Relaxed point defects in HgZn3O4 (Pmn21)

Each is one defect in a periodic cell, named by the atoms that it adds and removes. Nearby atoms may have rearranged, and its site needn't be the most stable one. Unless it was free, the lattice is the bulk crystal's, which may come from another functional.

O in place of one Zn atom (Hg8O33Zn23, charge -1, atomic moments summing to 0.9 μB), loosely relaxed in r2SCAN:
64
Lattice="6.6775 5.7771 -5.4115 6.6775 -5.7771 -5.4115 -6.6775 5.7771 -5.4115" pbc="T T T"
Zn 6.602 4.602 -13.507
O 1.811 1.997 -11.654
O 8.567 2.055 -11.608
O 1.791 7.751 -11.551
O 4.836 2.029 -11.495
O 6.675 4.531 -11.546
O 3.401 4.866 -11.342
Zn 3.333 0.963 -10.954
Zn 1.712 3.86 -11.002
Hg 6.755 0.968 -10.883
Zn 10.113 1.053 -10.884
Zn 1.632 9.589 -10.868
Zn 8.342 3.83 -10.781
Zn 4.995 3.864 -10.764
Zn 3.322 6.752 -10.761
Hg 0.054 6.586 -10.621
Hg 0.269 1.117 -10.438
O 1.436 4.46 -9.218
O 5.137 -2.009 -8.872
O 8.213 -1.986 -8.855
O 3.529 1.139 -8.892
O 9.878 1.257 -8.933
O -1.537 3.747 -8.874
O -1.575 9.419 -8.907
O 1.478 9.5 -8.898
O 5.146 3.79 -8.811
O 8.115 3.759 -8.84
O 3.364 6.973 -8.831
O -0.484 0.646 -8.564
O 6.673 0.894 -8.598
O 2.481 2.001 -8.54
O -0.077 6.734 -8.36
Zn 6.671 -1.017 -8.171
Hg 10.093 -0.85 -8.208
Zn 1.674 7.639 -8.155
Zn 8.266 1.941 -8.085
Zn -1.822 1.957 -8.117
Zn -0.05 4.727 -8.07
Zn 6.64 4.862 -8.089
Zn -1.751 7.702 -8.051
Hg 3.284 -1.218 -7.977
Zn 5.184 2.01 -8.04
Hg 3.17 4.642 -8.025
O 4.965 -3.778 -6.18
O 6.64 -1.185 -6.238
O -1.891 2.014 -6.164
O 4.962 1.992 -6.121
O 0 4.56 -6.125
O 6.706 4.68 -6.143
O 1.933 2.049 -6.038
O 3.356 -0.911 -5.776
O -3.349 4.83 -5.796
O 3.393 4.879 -5.798
Hg 0.102 1.015 -5.746
Zn 5.039 -1.989 -5.432
Zn 3.413 1.041 -5.383
Zn -1.681 3.799 -5.408
Zn 1.715 3.844 -5.404
Zn 5.082 3.858 -5.441
O 3.311 1.126 -3.395
O -0.011 0.925 -3.286
Zn 1.591 1.929 -2.834
Hg 3.284 -1.003 -2.706
Zn -1.617 1.885 -2.722

O in place of one Zn atom (Hg8O33Zn23, charge +1, atomic moments summing to 0.9 μB), loosely relaxed in r2SCAN:
64
Lattice="6.6775 5.7771 -5.4115 6.6775 -5.7771 -5.4115 -6.6775 5.7771 -5.4115" pbc="T T T"
O 5.084 3.886 -14.297
O 8.25 3.883 -14.298
Zn 6.667 4.7 -13.505
O 1.794 1.977 -11.583
O 4.8 2.056 -11.567
O 8.534 2.055 -11.568
O 1.739 7.757 -11.585
O 6.666 4.567 -11.539
O 3.291 4.858 -11.155
Hg 6.665 0.862 -11.129
Zn 1.647 3.82 -11.016
Hg -0.011 0.882 -10.761
Zn 3.332 1.02 -10.806
Zn 10.004 1.019 -10.81
Zn 4.981 3.841 -10.805
Zn 8.352 3.839 -10.808
Zn 3.258 6.815 -10.829
Zn 1.658 9.565 -10.844
Hg -0.008 6.523 -10.518
O -1.188 3.6 -9.013
O 1.194 3.608 -9.004
O 3.314 1.28 -8.852
O 10.022 1.288 -8.854
O 3.317 6.963 -8.86
O 5.118 -2.037 -8.829
O 8.213 -2.032 -8.829
O 5.11 3.773 -8.844
O 8.21 3.772 -8.847
O 6.666 0.925 -8.694
O -0.009 4.299 -8.577
O -0.01 0.867 -8.473
O -0.009 7.085 -8.486
Zn 6.662 -0.97 -8.255
Hg 3.368 -0.853 -8.073
Hg 9.964 -0.846 -8.077
Zn -1.652 1.846 -8.053
Zn 1.633 1.84 -8.054
Zn 5.071 1.923 -8.125
Zn 8.26 1.924 -8.126
Zn 6.658 4.736 -8.106
Hg 3.344 4.885 -8.08
Zn -1.74 7.856 -8.113
Zn 1.722 7.852 -8.114
O 6.671 -1.123 -6.259
O 4.865 -3.801 -6.171
O 4.92 1.98 -6.172
O 6.667 4.574 -6.151
O -1.86 1.992 -6.137
O 1.842 1.992 -6.137
O -0.01 4.505 -5.933
O -3.339 4.855 -5.836
O 3.319 4.855 -5.838
O 3.369 -0.922 -5.739
Zn 5.017 -1.958 -5.609
Hg -0.008 0.924 -5.385
Zn 3.401 1.037 -5.416
Zn -1.712 3.803 -5.39
Zn 1.692 3.804 -5.39
Zn 4.997 3.789 -5.432
O 3.342 1.191 -3.447
O -0.01 0.889 -3.109
Hg 3.273 -0.877 -2.66
Zn -1.662 1.914 -2.719
Zn 1.638 1.919 -2.72

Hg in place of one O atom (Hg9O31Zn24, charge +2), loosely relaxed in r2SCAN:
64
Lattice="6.6775 5.7771 -5.4115 6.6775 -5.7771 -5.4115 -6.6775 5.7771 -5.4115" pbc="T T T"
Hg 3.381 4.833 -13.501
Zn 6.675 4.135 -13.373
O 1.858 2.049 -11.611
O 4.857 2.016 -11.615
O 8.493 2.015 -11.615
O 1.828 7.781 -11.617
O 6.674 4.558 -11.52
O 3.351 4.863 -11.236
Hg 6.674 0.92 -10.857
Zn 1.676 9.585 -10.864
Zn 3.347 1.035 -10.844
Zn 10.005 1.036 -10.844
Zn 4.961 3.801 -10.819
Zn 8.388 3.801 -10.82
Zn 1.683 3.858 -10.846
Hg 0 6.72 -10.8
Zn 3.305 6.775 -10.829
O 5.152 -1.975 -8.863
O 8.2 -1.975 -8.863
O 3.439 1.176 -8.887
O 9.914 1.177 -8.887
O 5.149 3.729 -8.881
O 8.198 3.729 -8.882
O -1.561 3.841 -8.883
O 1.559 3.84 -8.885
O 3.372 6.968 -8.891
O -1.56 9.434 -8.914
O 1.557 9.435 -8.914
O 6.676 0.854 -8.577
Hg 0 0.964 -8.489
O -0.001 6.67 -8.525
Zn 6.674 4.724 -8.188
Zn 6.676 -1.04 -8.086
Hg 3.297 -0.945 -8.088
Zn 5.122 1.913 -8.138
Zn 8.231 1.913 -8.139
Zn -0.001 4.738 -8.113
Hg 3.464 4.942 -8.05
Zn -1.702 7.609 -8.145
Zn 1.699 7.61 -8.145
Zn -2.245 2.327 -7.977
Zn 2.248 2.33 -7.978
O 4.816 -3.727 -6.2
O 4.847 2.003 -6.205
O 6.676 4.54 -6.202
O -0.001 4.55 -6.167
O 6.675 -1.196 -6.13
O -1.858 2.049 -6.134
O 1.857 2.051 -6.135
Hg 6.674 -4.846 -5.807
O 3.322 -0.915 -5.825
O -3.353 4.871 -5.798
O 3.351 4.872 -5.799
Zn 4.998 3.808 -5.453
Zn 4.99 -1.92 -5.43
Hg 0 0.962 -5.394
Zn 3.369 0.998 -5.419
Zn -1.673 3.885 -5.383
Zn 1.671 3.885 -5.382
O 3.303 1.191 -3.481
O -0.001 0.916 -3.128
Zn -1.674 2.003 -2.762
Zn 1.671 2.003 -2.763
Hg 3.206 -0.839 -2.64

Hg in place of one O atom (Hg9O31Zn24, charge -2), loosely relaxed in r2SCAN:
64
Lattice="6.6775 5.7771 -5.4115 6.6775 -5.7771 -5.4115 -6.6775 5.7771 -5.4115" pbc="T T T"
Zn 6.559 3.795 -13.442
O 4.713 2 -11.671
O 1.848 7.775 -11.719
O 8.527 1.98 -11.619
O 6.594 4.2 -11.613
O 1.7 2.065 -11.548
O 3.32 4.894 -11.242
Zn 1.642 9.623 -10.991
Zn 3.204 1.019 -10.871
Hg 6.572 1.044 -10.915
Zn 1.643 3.888 -10.857
Zn 8.393 3.852 -10.909
Zn 3.351 6.838 -10.899
Zn 10.076 1.094 -10.842
Zn 4.876 3.766 -10.797
Hg 0.094 6.84 -10.667
Hg -0.154 0.986 -10.517
O 1.103 8.922 -9.283
O 3.614 1.434 -9.026
O 10.051 1.229 -8.893
O -1.442 3.711 -8.888
O 5.198 3.818 -8.873
O 8.133 3.76 -8.946
O 1.616 4.001 -8.892
O 3.401 7.005 -8.936
O -1.779 9.351 -8.948
O 8.118 -1.971 -8.804
O 5.019 -1.854 -8.836
O 6.771 0.904 -8.64
O -0.119 6.579 -8.383
Hg 2.996 -0.911 -8.177
Zn 8.359 1.964 -8.223
Zn 6.717 4.843 -8.151
Zn -1.859 7.511 -8.186
Zn 6.588 -0.966 -8.092
Hg 9.989 -0.882 -8.107
Zn -1.651 1.943 -8.115
Zn 5.239 1.975 -8.124
Zn 2.417 2.49 -8.054
Zn 1.702 7.51 -8.13
Hg 0.624 0.522 -8.007
Zn 0.008 4.661 -8.017
Hg 3.56 5.027 -8
O 4.865 -3.689 -6.239
O 4.907 1.991 -6.193
O -1.879 2.135 -6.189
O 2.047 2.264 -6.211
O 6.63 4.646 -6.224
O 6.677 -1.067 -6.134
O -0.024 4.605 -6.065
O -3.406 4.891 -5.912
O 3.352 4.929 -5.76
O 3.379 -0.913 -5.551
Zn 5.04 -1.896 -5.453
Zn 3.34 1.016 -5.451
Zn 5.02 3.826 -5.475
Hg 0.042 0.924 -5.37
Zn -1.748 3.903 -5.384
Zn 1.663 3.936 -5.319
O 3.138 1.143 -3.476
O -0.066 0.987 -3.148
Hg 3.353 -1.03 -2.812
Zn -1.661 2.093 -2.763
Zn 1.576 1.987 -2.658

Zn in place of one O atom (Hg8O31Zn25, charge +2), loosely relaxed in r2SCAN:
64
Lattice="6.6775 5.7771 -5.4115 6.6775 -5.7771 -5.4115 -6.6775 5.7771 -5.4115" pbc="T T T"
O 8.26 3.737 -14.294
Hg 3.779 5.156 -13.865
Zn 6.768 4.733 -13.536
Zn 2.045 3.898 -11.948
O 1.808 2.014 -11.555
O 8.492 2.033 -11.61
O 6.699 4.576 -11.58
O 1.839 7.779 -11.553
O 4.832 2.044 -11.539
O 3.52 4.972 -11.493
Zn 10.003 0.997 -10.959
Zn 3.333 1.034 -10.785
Zn 8.352 3.831 -10.832
Zn 5.01 3.876 -10.8
Hg -0.005 6.767 -10.793
Zn 3.356 6.8 -10.788
Zn 1.7 9.607 -10.834
Hg 6.689 1.14 -10.671
Zn 0.759 3.667 -9.723
O -1.412 9.5 -8.969
O 10.043 1.424 -8.946
O 8.132 3.738 -8.873
O -1.091 3.762 -8.925
O 5.144 -2.107 -8.758
O 3.324 1.162 -8.818
O 4.999 3.795 -8.84
O 3.307 6.756 -8.821
O 8.326 -1.982 -8.607
O 0.076 0.951 -8.487
O -0.029 6.744 -8.495
O 6.661 0.882 -8.414
Hg 2.746 4.47 -8.361
Zn 1.703 7.691 -8.156
Zn 6.632 -1.048 -8.133
Zn 8.329 1.934 -8.082
Zn -1.6 2.031 -8.088
Zn 4.998 1.972 -8.121
Zn 6.561 4.714 -8.139
Zn -1.688 7.781 -8.079
Hg 3.346 -0.952 -8.042
Zn 1.743 1.876 -7.945
Zn -0.186 5.03 -7.693
O 4.883 -3.766 -6.158
O 4.844 1.975 -6.166
O -1.839 2.086 -6.162
O 6.71 4.571 -6.175
O 6.818 -1.286 -6.015
O 1.807 2.049 -6.021
O 0.011 4.642 -5.861
O 3.322 4.852 -5.906
O -3.304 4.879 -5.829
O 3.342 -0.905 -5.729
Zn 4.984 3.834 -5.56
Zn 4.932 -1.96 -5.462
Hg 6.649 -4.908 -5.39
Hg -0.079 0.91 -5.414
Zn 3.349 1.033 -5.347
Zn -1.705 3.831 -5.289
Zn 1.737 3.869 -5.244
O 3.371 1.133 -3.382
O -0.021 0.867 -3.118
Zn 1.633 1.812 -2.767
Hg 3.213 -0.987 -2.658
Zn -1.729 1.801 -2.71

Zn in place of one O atom (Hg8O31Zn25, charge +4), loosely relaxed in r2SCAN:
64
Lattice="6.6775 5.7771 -5.4115 6.6775 -5.7771 -5.4115 -6.6775 5.7771 -5.4115" pbc="T T T"
O 5.235 3.746 -14.324
O 8.261 3.808 -14.281
Hg 3.543 4.993 -13.689
Zn 6.723 4.789 -13.593
O 8.473 2.043 -11.628
O 4.771 2.059 -11.559
O 6.712 4.646 -11.618
O 1.878 7.828 -11.597
Zn 1.867 4.078 -11.535
O 1.658 2.126 -11.366
O 3.476 4.981 -11.286
Zn 5.049 3.866 -10.885
Zn 8.38 3.864 -10.93
Zn 3.273 1.102 -10.769
Hg 6.625 1.095 -10.769
Zn 9.918 1.1 -10.81
Hg 0.055 6.815 -10.829
Zn 3.381 6.877 -10.822
Zn 1.792 9.606 -10.792
Zn 0.477 2.423 -9.904
O -0.832 3.568 -9.044
O 8.259 3.723 -8.972
O 5.198 -1.968 -8.872
O 10.09 1.336 -8.872
O 5.117 3.733 -8.911
O 3.284 1.257 -8.811
O 3.314 6.974 -8.847
O 8.279 -1.975 -8.687
O 0.109 0.987 -8.569
O 6.689 0.972 -8.516
O -0.035 6.745 -8.541
Zn 6.714 4.637 -8.264
Zn 6.678 -0.937 -8.16
Zn 1.625 7.76 -8.154
Zn 5.006 1.924 -8.111
Zn 8.356 1.935 -8.121
Zn -1.617 1.987 -8.053
Zn -1.689 7.767 -8.079
Hg 3.396 -0.95 -8.046
Hg 3.534 4.944 -8.043
Zn -0.162 4.966 -7.934
Zn 1.782 1.501 -7.7
O 6.723 -1.125 -6.178
O 4.792 1.918 -6.168
O 6.735 4.343 -6.237
O 4.863 -3.671 -6.131
O -1.794 2.132 -6.145
O 0.076 4.66 -6.083
O 1.797 2.026 -5.911
Hg 6.078 6.23 -5.893
O 3.351 4.893 -5.801
O -3.284 4.954 -5.808
O 3.375 -0.881 -5.746
Zn 5.03 -1.789 -5.424
Zn 4.941 3.67 -5.421
Zn -1.625 3.932 -5.398
Hg -0.126 0.915 -5.308
Zn 1.69 3.878 -5.277
Zn 3.346 1.017 -5.226
O 3.305 1.174 -3.28
O -0.043 0.87 -3.01
Zn -1.702 2.034 -2.755
Zn 1.594 1.933 -2.661
Hg 3.145 -0.945 -2.574

Zn in place of one O atom (Hg8O31Zn25, charge -2), loosely relaxed in r2SCAN:
64
Lattice="6.6775 5.7771 -5.4115 6.6775 -5.7771 -5.4115 -6.6775 5.7771 -5.4115" pbc="T T T"
Zn 6.778 4.177 -13.633
Hg 3.684 4.915 -13.52
Zn 5.733 6.341 -12.902
O 8.591 2.048 -11.691
O 6.691 4.33 -11.727
O 4.809 1.981 -11.58
O 1.792 7.788 -11.622
O 1.712 1.957 -11.477
Hg 6.77 1.011 -10.92
Zn 10.099 1.027 -10.94
Zn 8.386 3.825 -10.855
Zn 4.965 3.851 -10.883
Zn 3.335 6.781 -10.882
Zn 1.694 9.63 -10.909
Zn 3.278 1.021 -10.819
Zn 1.612 3.791 -10.814
O 3.26 4.836 -10.828
Hg -0.055 6.805 -10.683
Hg -0.007 0.907 -10.026
O -1.17 9.032 -9.247
O 9.682 1.402 -9.089
O 1.771 9.44 -8.962
O 5.298 -2.067 -8.875
O 3.282 1.166 -8.859
O 5.237 3.752 -8.911
O 8.12 3.82 -8.901
O -1.599 4.076 -8.926
O 3.523 7.003 -8.903
O 8.398 -1.897 -8.796
O 1.414 3.662 -8.838
O 6.568 0.876 -8.638
O 0.119 6.606 -8.417
Zn -2.43 2.521 -8.293
Hg 3.3 4.793 -8.266
Zn 4.969 1.947 -8.226
Zn 1.815 7.616 -8.213
Hg 3.503 -0.954 -8.109
Zn 6.794 -1.001 -8.129
Zn 1.627 1.893 -8.07
Zn 8.097 1.974 -8.14
Zn 6.629 4.834 -8.059
Zn -1.648 7.592 -8.098
Zn 0.007 4.693 -8.012
O -2.001 2.116 -6.452
O 4.881 1.982 -6.293
O 6.702 -1.102 -6.166
O 1.964 2.133 -6.184
O 5.017 -3.758 -6.061
O 0.052 4.566 -6.061
O 6.736 4.72 -6.122
O 3.404 4.892 -5.948
O 3.347 -0.887 -5.828
O -3.262 4.853 -5.802
Zn 5.038 3.845 -5.599
Zn 5.045 -1.893 -5.479
Zn 3.385 1.055 -5.432
Zn -1.622 3.775 -5.408
Zn 1.785 3.883 -5.353
Hg 0.11 0.938 -5.252
O 3.31 1.266 -3.466
O 0.117 0.969 -3.034
Hg 3.085 -0.738 -2.63
Zn -1.542 1.929 -2.597
Zn 1.693 2.079 -2.593
